Relaxed structures from a DFT study of P on In's site near the interface of Al2O3 on In-terminated InP(001)

They can include metastable forms and reference structures, such as a clean host or a free molecule. Learned potentials proposed many of the starting structures, and made any amorphous part.

A periodic cell (Al58H2In55O98P49, charge +2), relaxed in r2SCAN:
262
Lattice="11.8136 0 0 0 11.8136 0 0.3338 0.4991 31.6408" pbc="T T T"
In 6.475 5.701 0.014
In 0.514 0.126 0.077
O 7.906 10.857 0.106
In 9.002 3.037 0.162
In 2.775 3.301 0.225
In 11.506 6.295 0.189
In 6.068 0.036 0.416
In 8.927 9.231 0.914
In 2.942 9.082 1.009
P 4.513 4.765 1.543
P 7.399 1.781 1.698
P 10.279 4.648 1.704
P 1.533 1.723 1.818
P 7.304 7.496 1.764
P 1.349 7.417 1.854
P 10.639 10.791 1.864
P 4.545 10.653 2.036
In 5.879 3.282 3.133
In 8.947 0.314 3.195
In 11.809 3.201 3.184
In 3.051 6.074 3.215
In 8.829 6.1 3.248
In 11.845 9.118 3.313
In 2.958 0.336 3.377
In 5.959 8.997 3.361
P 4.511 1.798 4.737
P 10.338 1.792 4.746
P 1.518 4.636 4.687
P 7.35 4.658 4.735
P 10.332 7.598 4.712
P 7.472 10.589 4.681
P 4.392 7.601 4.779
P 1.524 10.579 4.793
In 5.962 0.243 6.155
In 11.806 0.267 6.179
In 2.971 3.201 6.205
In 8.848 3.222 6.215
In 5.91 6.143 6.216
In 11.853 6.14 6.151
In 8.89 9.105 6.185
In 2.969 9.114 6.261
P 1.479 1.731 7.678
P 7.385 1.727 7.692
P 4.424 4.682 7.697
P 10.35 4.702 7.671
P 1.463 7.628 7.691
P 7.385 7.654 7.674
P 4.46 10.618 7.685
P 10.337 10.598 7.673
In 2.944 0.254 9.145
In 8.862 0.252 9.142
In 5.904 3.21 9.145
In 11.815 3.214 9.133
In 2.945 6.156 9.141
In 8.872 6.183 9.127
In 5.909 9.124 9.145
In 11.786 9.111 9.135
P 10.33 1.744 10.627
P 4.41 1.75 10.632
P 1.448 4.717 10.637
P 7.38 4.718 10.618
P 4.427 7.627 10.621
P 1.415 10.611 10.625
P 7.381 10.597 10.639
P 10.331 7.639 10.654
In 2.866 9.066 12.008
In 5.915 0.295 12.068
In 11.749 0.255 12.127
In 2.924 3.236 12.065
In 8.883 3.267 12.058
In 5.916 6.183 12.107
In 11.799 6.17 12.139
In 8.831 9.101 12.092
P 4.361 10.564 13.409
P 7.403 1.814 13.54
P 1.392 1.827 13.56
P 4.404 4.702 13.579
P 10.317 4.699 13.645
P 7.412 7.623 13.646
P 1.437 7.676 13.637
P 10.236 10.579 13.63
In 2.864 12.026 14.794
In 5.797 9.13 14.893
In 8.793 0.327 15.047
In 5.961 3.301 15.002
In 2.901 6.137 15.043
In 11.68 9.076 15.108
In 11.726 3.205 15.152
In 8.921 6.181 15.172
P 4.485 1.575 16.257
P 1.328 10.781 16.373
P 6.972 10.826 16.421
P 4.503 7.589 16.457
P 1.457 4.704 16.6
P 10.334 1.619 16.672
P 7.393 4.674 16.674
P 10.383 7.587 16.772
In 2.888 9.167 17.433
In 8.679 9.269 17.572
P 5.715 0.468 17.732
In 2.959 2.99 17.686
In 8.477 2.76 17.962
In 6.241 6.532 17.993
In 0.306 0.441 18.23
O 6.831 1.374 18.197
O 1.45 7.961 18.365
In 0.443 6.184 18.499
O 7.28 8.151 18.628
O 4.754 11.827 18.83
O 1.554 1.982 18.886
O 4.377 3.266 19.197
O 2.562 10.181 19.305
O 8.528 10.31 19.416
H 8.787 2.429 19.66
O 3.368 5.976 19.667
Al 1.243 8.982 19.77
O 0.7 4.591 19.949
Al 4.607 4.837 19.988
O 6.075 5.825 19.969
Al 7.099 9.236 20.038
O 11.344 9.342 19.99
O 11.491 11.794 20.132
O 5.453 9.705 20.236
Al 1.128 2.916 20.321
Al 3.981 10.538 20.299
Al 10.052 10.665 20.348
O 11.706 6.959 20.622
Al 4.499 2.428 20.831
O 6.387 2.307 20.906
O 11.383 2.501 21.043
Al 3.09 6.812 21.148
O 2.251 8.322 21.092
Al 8.017 1.524 21.16
O 2.633 2.936 21.301
O 9.498 0.486 21.361
Al 0.426 5.523 21.425
O 7.273 8.11 21.426
Al 10.921 8.352 21.518
O 4.799 4.046 21.598
Al 6.197 6.698 21.569
O 9.526 9.591 21.661
Al 11.335 0.818 21.83
O 8.551 3.116 21.922
O 4.354 0.999 21.971
O 3.124 10.617 21.954
O 2.093 5.659 22.139
O 7.279 11.951 22.113
Al 10.289 3.297 22.24
Al 6.71 3.684 22.158
O 4.53 6.882 22.153
O 1.228 0.92 22.505
O 10.93 4.923 22.457
O 6.904 5.423 22.585
Al 2.125 9.232 22.649
Al 2.989 4.105 22.658
O 9.871 7.398 22.667
Al 8.463 8.539 22.74
O 0.314 9.06 22.665
Al 2.851 12.152 22.846
Al 5.894 0.88 22.861
Al 8.948 11.457 23.034
O 10.831 11.45 23.218
O 10.979 2.253 23.472
O 6.374 2.536 23.485
Al 10.218 6.05 23.719
O 1.557 3.719 23.787
O 2.864 8.08 23.797
O 4.121 4.722 23.878
O 8.503 9.96 23.905
Al 1.027 2.013 23.96
Al 3.795 6.546 24.001
Al 11.751 10.203 24.005
O 8.775 1.086 24.137
O 7.597 7.673 24.068
Al 7.193 5.992 24.286
O 1.753 10.296 24.253
O 2.907 1.239 24.392
O 8.909 5.173 24.473
O 11.705 6.367 24.634
O 6.097 12.158 24.576
Al 7.26 1.699 24.781
Al 1.137 5.096 24.92
O 5.3 6.788 24.886
Al 10.261 1.584 25.115
Al 8.147 8.92 25.338
Al 2.38 8.95 25.278
O 12.079 1.339 25.394
Al 4.997 4.544 25.41
O 6.745 4.68 25.387
O 2.594 5.924 25.401
O 10.966 9.542 25.427
O 6.336 9.513 25.594
O 9.436 7.558 25.777
Al 8.488 4.085 25.909
Al 11.348 7.755 25.927
Al 3.692 1.363 26.022
O 10.188 3.27 25.976
O 4.597 2.932 26.116
Al 5.39 8.118 26.089
Al 6.049 11.174 26.082
O 7.782 2.454 26.221
O 1.227 8.295 26.412
O 3.715 8.706 26.379
O 9.706 0.427 26.475
O 1.016 4.246 26.475
O 4.533 11.77 26.716
O 8.565 9.695 26.925
Al 10.245 10.49 26.915
Al 0.741 0.929 27.006
O 4.486 5.29 27.027
Al 2.605 5.05 27.175
O 11.085 6.499 27.226
O 2.385 1.417 27.252
Al 11.384 3.557 27.264
Al 9.32 6.608 27.263
O 6.563 7.404 27.256
O 12.048 11.133 27.261
O 8.631 5.01 27.441
O 6.908 12.053 27.391
Al 8.398 1.249 27.585
Al 2.583 8.049 27.778
Al 4.81 3.603 27.899
O 11.521 1.951 28.038
O 1.913 6.387 28.131
Al 5.552 6.291 28.295
Al 7.645 8.822 28.283
O 3.067 3.748 28.372
O 10.796 9.387 28.429
Al 5.367 12.12 28.534
O 4.878 2.026 28.609
Al 12.074 6.097 28.595
O 4.149 7.505 28.555
O 6.064 9.652 28.602
O 8.554 2.642 28.739
O 6.152 4.588 28.653
O 8.833 7.441 28.681
O 11.652 4.393 28.839
Al 0.397 10.325 28.797
Al 3.053 1.882 28.919
Al 7.88 4.221 28.921
O 1.989 9.482 28.875
O 9.209 12.085 29.014
O 3.663 11.909 29.309
Al 10.653 1.189 29.424
Al 5.162 8.532 29.581
Al 10.002 8.371 29.7
O 11.46 7.088 29.83
O 8.456 9.515 29.783
O 6.129 7.078 29.933
O 11.778 11.675 29.911
Al 3.012 10.476 29.979
Al 8.044 11.19 30
O 6.437 11.991 30.007
O 1.729 2.117 30.123
Al 0.565 3.463 30.193
O 8.129 4.812 30.616
O 10.905 2.453 30.73
O 4.17 9.357 30.724
H 4.291 2.967 30.881
O 1.284 4.718 31.195
O 10.375 8.44 31.448
O 2.11 10.826 31.436

A periodic cell (Al58H2In55O98P49, charge +2), relaxed in r2SCAN:
262
Lattice="11.8136 0 0 0 11.8136 0 0.3338 0.4991 31.6408" pbc="T T T"
In 6.436 5.737 -0.001
In 0.506 0.146 0.078
In 8.96 3.063 0.141
O 7.885 10.871 0.136
In 2.747 3.325 0.219
In 11.498 6.293 0.17
In 6.046 0.042 0.456
In 8.907 9.235 0.913
In 2.916 9.074 0.989
P 4.508 4.763 1.534
P 7.398 1.788 1.7
P 10.269 4.644 1.689
P 1.541 1.722 1.816
P 1.343 7.399 1.843
P 7.295 7.491 1.759
P 10.639 10.784 1.849
P 4.525 10.623 2.038
In 5.878 3.282 3.122
In 8.953 0.307 3.175
In 11.8 3.19 3.165
In 3.052 6.061 3.201
In 8.828 6.088 3.229
In 11.844 9.105 3.29
In 2.955 0.32 3.371
In 5.952 8.976 3.356
P 4.531 1.768 4.715
P 10.358 1.76 4.733
P 1.537 4.6 4.664
P 7.369 4.634 4.722
P 10.346 7.572 4.687
P 7.493 10.557 4.652
P 4.407 7.562 4.775
P 1.535 10.545 4.777
In 5.99 0.209 6.117
In 11.875 6.106 6.11
In 11.825 0.23 6.164
In 2.992 3.159 6.181
In 8.87 3.191 6.191
In 5.931 6.106 6.207
In 2.98 9.073 6.24
In 8.91 9.073 6.16
P 10.4 4.655 7.63
P 4.502 10.566 7.638
P 1.519 1.675 7.659
P 7.425 1.671 7.655
P 4.463 4.617 7.676
P 1.489 7.568 7.662
P 7.427 7.605 7.653
P 10.371 10.543 7.655
In 3.001 0.19 9.105
In 8.903 0.207 9.112
In 5.953 3.14 9.115
In 11.859 3.168 9.1
In 2.967 6.079 9.1
In 8.937 6.134 9.086
In 11.814 9.04 9.109
In 5.941 9.075 9.104
P 4.468 1.672 10.604
P 10.386 1.689 10.59
P 1.501 4.637 10.623
P 7.482 4.622 10.554
P 4.472 7.54 10.552
P 10.386 7.558 10.647
P 1.499 10.509 10.569
P 7.422 10.54 10.594
In 5.977 0.225 12.043
In 11.862 0.198 12.023
In 2.979 3.138 12.045
In 6 6.092 11.98
In 2.905 8.928 11.974
In 8.858 9.037 12.041
In 8.982 3.222 12.058
In 11.854 6.075 12.139
P 4.418 10.444 13.338
P 1.452 1.727 13.538
P 7.479 1.743 13.518
P 4.526 4.623 13.474
P 10.358 10.507 13.491
P 7.435 7.516 13.55
P 1.505 7.554 13.646
P 10.423 4.605 13.691
In 2.849 11.82 14.713
In 5.786 8.952 14.815
In 9.149 0.418 14.891
In 6.089 3.315 14.963
In 3.033 5.99 14.994
In 8.971 6.158 15.114
In 11.679 8.977 15.051
In 11.827 3.083 15.247
P 4.684 1.282 16.083
P 7.385 10.549 16.12
P 1.337 10.639 16.357
P 2.053 4.133 16.465
P 4.503 7.532 16.511
P 10.522 1.438 16.742
P 7.489 4.643 16.665
P 10.475 7.471 16.697
P 6.314 0.268 16.998
In 2.843 9.063 17.582
In 8.981 9.083 17.812
O 7.065 1.192 17.918
In 8.696 2.718 17.888
In 3.345 2.142 18.036
In 6.338 6.513 17.974
In 1.658 5.613 18.378
O 1.417 7.676 18.376
O 7.229 8.247 18.599
In 0.87 11.725 18.661
O 1.424 1.925 18.865
O 4.51 3.363 19.158
O 2.498 10.364 19.205
O 8.48 10.382 19.4
H 8.685 2.523 19.627
O 3.951 0.848 19.723
O 3.332 5.97 19.701
Al 0.786 8.345 19.852
O 11.081 9.261 19.875
Al 6.932 9.421 19.942
O 5.352 10.12 19.941
O 0.691 4.613 19.951
Al 4.633 4.827 20.032
O 6.027 5.915 19.971
Al 1.08 2.895 20.307
Al 3.848 10.954 20.258
Al 9.967 10.754 20.39
O 11.535 11.688 20.352
Al 4.449 2.247 20.775
O 11.737 7.111 20.841
O 6.352 2.28 20.962
O 11.341 2.524 21.049
O 2.201 8.367 20.983
Al 7.973 1.559 21.217
O 2.584 2.981 21.247
Al 3.057 6.875 21.197
O 9.462 0.547 21.364
Al 0.397 5.555 21.421
O 7.102 8.312 21.392
O 4.761 4.011 21.609
Al 6.174 6.783 21.56
Al 10.766 8.455 21.631
O 9.443 9.717 21.73
Al 11.315 0.869 21.919
O 8.511 3.167 21.916
O 3.059 10.716 21.935
O 2.077 5.686 22.122
O 4.509 6.931 22.134
Al 10.247 3.338 22.233
Al 6.639 3.713 22.17
O 7.255 11.993 22.204
O 4.301 1.142 22.309
O 10.863 4.986 22.415
Al 2.072 9.32 22.54
O 1.202 0.983 22.583
Al 3 4.103 22.617
O 6.858 5.486 22.567
O 0.249 9.194 22.626
O 9.712 7.467 22.672
Al 8.313 8.657 22.747
Al 5.883 0.958 22.97
Al 2.81 12.174 22.976
Al 8.899 11.519 23.089
O 10.767 11.54 23.302
O 10.947 2.324 23.486
O 6.394 2.622 23.556
Al 10.147 6.104 23.691
O 2.788 8.123 23.704
O 1.541 3.778 23.774
O 4.086 4.766 23.879
Al 1.02 2.079 24.019
Al 3.736 6.587 24.013
O 8.429 10.029 23.953
Al 11.732 10.294 24.022
O 7.502 7.746 24.062
O 8.747 1.168 24.177
O 1.736 10.37 24.22
Al 7.12 6.055 24.281
O 2.783 1.268 24.534
O 8.851 5.241 24.47
O 11.647 6.424 24.593
O 6.099 0.425 24.678
Al 7.248 1.776 24.854
Al 1.098 5.156 24.892
O 5.248 6.863 24.869
Al 10.23 1.655 25.134
Al 2.34 8.986 25.205
O 12.028 1.444 25.445
Al 4.964 4.539 25.398
O 6.701 4.746 25.399
O 2.542 6.005 25.38
Al 8.092 8.97 25.361
O 10.931 9.598 25.419
O 6.299 9.578 25.631
O 9.383 7.617 25.767
Al 8.45 4.16 25.916
Al 11.304 7.812 25.899
O 10.149 3.347 25.983
Al 3.65 1.389 26.095
O 4.569 2.952 26.14
Al 5.35 8.174 26.085
Al 6.038 11.232 26.152
O 7.752 2.537 26.292
O 3.668 8.766 26.315
O 1.191 8.349 26.359
O 9.669 0.493 26.505
O 0.987 4.31 26.458
O 4.514 11.811 26.792
O 8.538 9.751 26.941
Al 10.212 10.55 26.916
Al 0.709 0.99 27.037
O 4.447 5.325 27
Al 2.573 5.104 27.165
O 11.05 6.561 27.203
O 6.549 7.449 27.233
O 12.011 11.189 27.248
O 2.35 1.453 27.328
Al 11.359 3.614 27.259
Al 9.282 6.669 27.257
O 8.599 5.073 27.45
O 6.891 12.117 27.457
Al 8.379 1.314 27.632
Al 2.553 8.116 27.722
Al 4.773 3.652 27.905
O 11.49 2.018 28.06
O 1.887 6.456 28.102
Al 5.53 6.335 28.257
Al 7.634 8.876 28.298
O 3.031 3.81 28.379
O 10.774 9.439 28.43
O 4.135 7.572 28.479
O 4.849 2.089 28.643
O 6.123 4.637 28.634
Al 12.051 6.161 28.565
O 6.057 9.694 28.617
Al 5.344 12.187 28.582
O 8.813 7.492 28.686
O 8.547 2.704 28.792
O 11.637 4.458 28.831
O 1.974 9.544 28.835
Al 0.377 10.377 28.782
Al 7.851 4.278 28.922
Al 3.03 1.94 28.968
O 9.188 12.141 29.054
Al 10.634 1.244 29.442
O 3.648 11.971 29.376
Al 5.131 8.565 29.555
Al 9.993 8.412 29.703
O 11.457 7.143 29.814
O 8.449 9.562 29.8
O 6.075 7.102 29.916
O 11.775 11.73 29.9
Al 2.985 10.512 29.974
Al 8.024 11.233 30.025
O 6.416 12.032 30.048
O 1.701 2.178 30.156
Al 0.534 3.52 30.192
O 8.093 4.863 30.619
O 10.886 2.505 30.741
O 4.131 9.37 30.701
H 4.255 3.011 30.854
O 1.26 4.769 31.202
O 2.07 10.821 31.433
O 10.353 8.439 31.454

A periodic cell (Al58H2In55O98P49, charge +2), relaxed in r2SCAN:
262
Lattice="11.8136 0 0 0 11.8136 0 0.3338 0.4991 31.6408" pbc="T T T"
In 0.508 0.154 0.074
O 7.922 10.879 0.1
In 8.995 3.093 0.159
In 2.762 3.362 0.217
In 11.493 6.356 0.159
In 6.093 0.066 0.433
In 8.956 9.278 0.938
In 2.957 9.128 1.016
P 4.528 4.808 1.532
P 7.42 1.823 1.704
P 10.299 4.7 1.695
P 1.552 1.765 1.811
P 1.36 7.454 1.842
P 7.327 7.54 1.76
P 10.665 10.841 1.874
P 4.564 10.695 2.046
In 5.909 3.342 3.132
In 8.987 0.378 3.209
In 0.036 3.262 3.18
In 3.084 6.13 3.208
In 8.864 6.157 3.249
In 0.075 9.17 3.316
In 2.992 0.407 3.383
In 6.002 9.052 3.368
P 4.551 1.867 4.744
P 1.568 4.691 4.689
P 7.391 4.714 4.735
P 10.377 7.654 4.714
P 7.527 10.642 4.688
P 10.39 1.852 4.752
P 4.438 7.649 4.779
P 1.57 10.636 4.792
In 6.026 0.319 6.148
In 11.867 0.331 6.191
In 3.035 3.285 6.229
In 8.908 3.295 6.215
In 0.107 6.21 6.15
In 5.971 6.21 6.226
In 8.962 9.172 6.203
In 3.033 9.182 6.257
P 1.553 1.792 7.686
P 7.45 1.8 7.688
P 4.494 4.769 7.733
P 10.424 4.77 7.661
P 1.536 7.698 7.69
P 7.456 7.716 7.684
P 4.541 10.683 7.665
P 10.419 10.657 7.7
In 3.049 0.325 9.138
In 8.928 0.328 9.141
In 11.886 3.285 9.13
In 8.98 6.266 9.13
In 5.994 9.212 9.144
In 5.995 3.291 9.162
In 3.034 6.277 9.177
In 11.902 9.185 9.168
P 4.524 1.802 10.639
P 10.418 1.79 10.618
P 1.535 4.79 10.613
P 7.503 4.792 10.623
P 1.579 10.669 10.643
P 10.422 7.726 10.673
P 4.497 7.792 10.668
P 7.458 10.676 10.653
In 2.981 3.266 12.026
In 6.057 6.337 12.04
In 5.985 0.331 12.115
In 11.886 0.303 12.095
In 8.999 3.315 12.065
In 11.916 6.248 12.128
In 8.944 9.223 12.115
In 3.047 9.274 12.189
P 4.52 4.806 13.425
P 1.474 1.871 13.514
P 7.54 1.793 13.587
P 10.445 4.752 13.625
P 1.56 7.749 13.624
P 10.409 10.66 13.63
P 7.481 7.777 13.657
P 4.481 10.824 13.718
In 6.218 3.564 14.73
In 3.109 6.252 14.959
In 9.182 0.528 15.106
In 3.003 0.636 15.123
In 11.889 3.27 15.143
In 9.014 6.265 15.063
In 11.785 9.092 15.134
In 5.991 9.312 15.079
P 2.003 4.467 16.373
P 1.484 10.75 16.362
P 4.632 7.668 16.489
P 7.523 4.658 16.572
P 7.641 10.862 16.596
P 10.644 7.376 16.696
P 10.694 1.666 16.783
In 3.3 2.356 17.395
In 8.917 8.869 17.554
In 3.098 9.284 17.619
In 6.305 6.407 17.909
In 9.107 3.146 17.963
In 1.519 5.802 18.34
O 1.599 7.843 18.329
P 4.849 11.9 18.294
O 7.297 8.092 18.623
P 6.998 11.671 18.556
In 0.81 11.82 18.561
O 1.656 1.894 18.786
O 7.847 1.091 19.041
O 4.33 3.113 19.096
O 2.167 10.203 19.412
H 9.216 3.977 19.454
O 3.284 5.869 19.646
O 7.388 10.576 19.597
O 0.699 4.558 19.834
Al 1.043 8.637 19.782
O 11.213 9.343 19.846
Al 4.528 4.648 19.901
O 5.943 5.741 19.889
Al 6.548 9.031 19.948
O 4.234 12.103 19.861
O 4.842 9.295 19.999
Al 1.131 2.857 20.174
Al 3.61 10.43 20.46
O 11.769 11.747 20.454
O 11.853 7.088 20.643
Al 4.337 2.125 20.748
Al 10.348 10.727 20.655
Al 7.901 1.331 20.961
O 6.217 2.086 20.981
O 11.394 2.485 20.963
O 2.276 8.315 21.082
O 2.563 2.848 21.231
Al 3.049 6.766 21.15
O 9.471 0.407 21.266
Al 0.379 5.506 21.29
O 6.999 8.077 21.379
Al 10.781 8.274 21.45
O 9.354 9.467 21.392
O 4.715 3.919 21.517
Al 6.083 6.55 21.521
O 8.472 2.976 21.648
Al 11.384 0.924 21.977
Al 10.199 3.26 22.072
Al 6.631 3.565 22.065
O 2.036 5.58 22.058
O 3.023 10.571 22.128
O 4.459 6.78 22.154
O 7.242 11.911 22.163
O 4.232 1.073 22.312
O 10.84 4.91 22.29
O 6.858 5.319 22.512
Al 2.981 4.027 22.577
O 9.73 7.343 22.563
Al 8.308 8.51 22.611
O 11.983 9.065 22.576
O 1.225 0.922 22.675
Al 1.995 9.169 22.656
Al 5.875 0.943 22.873
Al 8.838 11.496 23.038
O 10.734 11.389 23.138
Al 2.812 12.095 23.053
O 10.878 2.23 23.372
O 6.413 2.571 23.511
Al 10.16 5.996 23.611
O 1.534 3.709 23.769
O 4.073 4.669 23.849
O 2.742 8.002 23.776
O 8.474 9.906 23.787
Al 3.721 6.488 23.989
O 7.52 7.638 23.987
Al 11.643 10.163 23.979
Al 1.093 2.022 24.073
O 8.732 1.086 24.156
Al 7.155 5.942 24.206
O 1.621 10.213 24.265
O 8.86 5.129 24.39
O 2.783 1.196 24.593
O 11.629 6.332 24.562
O 6.072 12.179 24.612
Al 7.222 1.706 24.816
Al 1.087 5.078 24.887
O 5.226 6.771 24.852
Al 10.196 1.627 25.111
Al 2.29 8.877 25.266
Al 8.099 8.894 25.261
O 11.986 1.403 25.417
Al 4.957 4.528 25.392
O 6.705 4.7 25.378
O 2.54 5.901 25.384
O 10.873 9.514 25.403
O 6.285 9.507 25.54
O 9.352 7.527 25.735
Al 8.436 4.102 25.889
Al 11.264 7.721 25.889
O 10.141 3.305 25.952
Al 5.331 8.109 26.039
Al 3.67 1.353 26.133
O 4.574 2.925 26.132
Al 6.029 11.166 26.098
O 7.753 2.473 26.241
O 3.643 8.674 26.349
O 1.137 8.255 26.407
O 9.658 0.441 26.471
O 0.968 4.236 26.452
O 4.513 11.742 26.766
O 8.502 9.694 26.858
Al 10.182 10.496 26.892
Al 0.685 0.94 27.015
O 4.438 5.289 27.013
Al 2.557 5.04 27.165
O 11.013 6.478 27.192
Al 9.247 6.612 27.244
O 6.494 7.42 27.231
O 11.998 11.133 27.218
O 2.328 1.402 27.321
Al 11.333 3.569 27.255
O 8.572 5.016 27.425
O 6.887 12.057 27.407
Al 8.365 1.265 27.602
Al 2.528 8.043 27.777
Al 4.77 3.608 27.905
O 11.465 1.967 28.037
O 1.858 6.381 28.115
Al 7.579 8.845 28.237
Al 5.499 6.304 28.279
O 3.025 3.75 28.37
O 10.732 9.416 28.403
O 4.838 2.019 28.6
Al 12.013 6.109 28.569
O 4.091 7.51 28.555
O 8.775 7.467 28.648
O 5.991 9.683 28.557
Al 5.339 12.099 28.555
O 6.104 4.604 28.655
O 8.513 2.66 28.755
O 11.614 4.404 28.827
Al 0.346 10.341 28.767
Al 7.835 4.238 28.92
O 1.937 9.492 28.859
Al 3.021 1.885 28.959
O 9.188 12.106 29.021
O 3.633 11.918 29.35
Al 10.627 1.21 29.438
Al 5.114 8.553 29.555
Al 9.939 8.402 29.672
O 8.389 9.534 29.738
O 11.394 7.104 29.798
O 6.098 7.111 29.907
O 11.768 11.696 29.889
Al 2.958 10.479 29.981
Al 8.025 11.208 30.001
O 6.416 11.997 30.026
O 1.693 2.138 30.148
Al 0.54 3.494 30.192
O 8.108 4.852 30.604
O 10.883 2.481 30.735
O 4.13 9.366 30.712
H 4.254 3.048 30.831
O 1.265 4.761 31.176
O 10.363 8.508 31.408
O 2.077 10.832 31.449
In 6.8 6.257 31.636
